Relaxed structures: Cmce BaB2Se6(001) on Cc Cu2GeSe3(010)

1 cell of BaB2Se6(001) on 1 of Cu2GeSe3(010), with [110] along [100]; the film is strained by +2.1% and −2.2% in the plane and +0.4% along its normal. The learned potential PET-MAD placed the film on the substrate, for up to three pairs of terminations. DFT then relaxed up to 6 Å on each side of the interface, with the rest of the substrate held and the rest of the film rigid, and the same atoms of each slab alone.

The strained slab of Cmce BaB2Se6(001) alone (8 B, 4 Ba and 24 Se atoms), relaxed in r2SCAN+rVV10:
36
Lattice="6.7544 0 0 2.2289 6.4211 0 0 0 32" pbc="T T F"
Se 5.998 1.773 6.88
Se 2.389 1.104 7.242
Se 7.825 4.993 7.244
B 5.482 0.337 8.259
B 0.769 1.8 8.256
Ba 4.265 4.252 8.527
Se 3.725 0.768 9.185
Se 7.699 3.607 9.181
Se 0.173 0.477 9.759
Se 4.763 3.549 11.955
Se 3.154 0.264 12.443
Se 1.603 3.987 12.442
Ba 6.585 0.955 13.412
B 3.295 3.425 13.412
B 5.349 4.898 13.414
Se 3.268 1.636 14.381
Se 7.04 4.339 14.386
Se 3.882 4.774 14.872
Se 6.141 1.563 17.123
Se 2.544 1.123 17.608
Se 7.755 4.846 17.613
B 5.554 0.212 18.584
B 0.855 1.687 18.58
Ba 4.324 4.158 18.586
Se 3.865 0.782 19.555
Se 7.641 3.472 19.553
Se 0.267 0.339 20.04
Se 4.63 3.72 22.246
Se 3.212 0.395 22.837
Se 1.452 3.968 22.824
Ba 6.525 1.045 23.46
B 3.204 3.546 23.757
B 5.25 5.013 23.761
Se 3.349 1.786 24.769
Se 6.862 4.295 24.762
Se 3.73 4.975 25.142
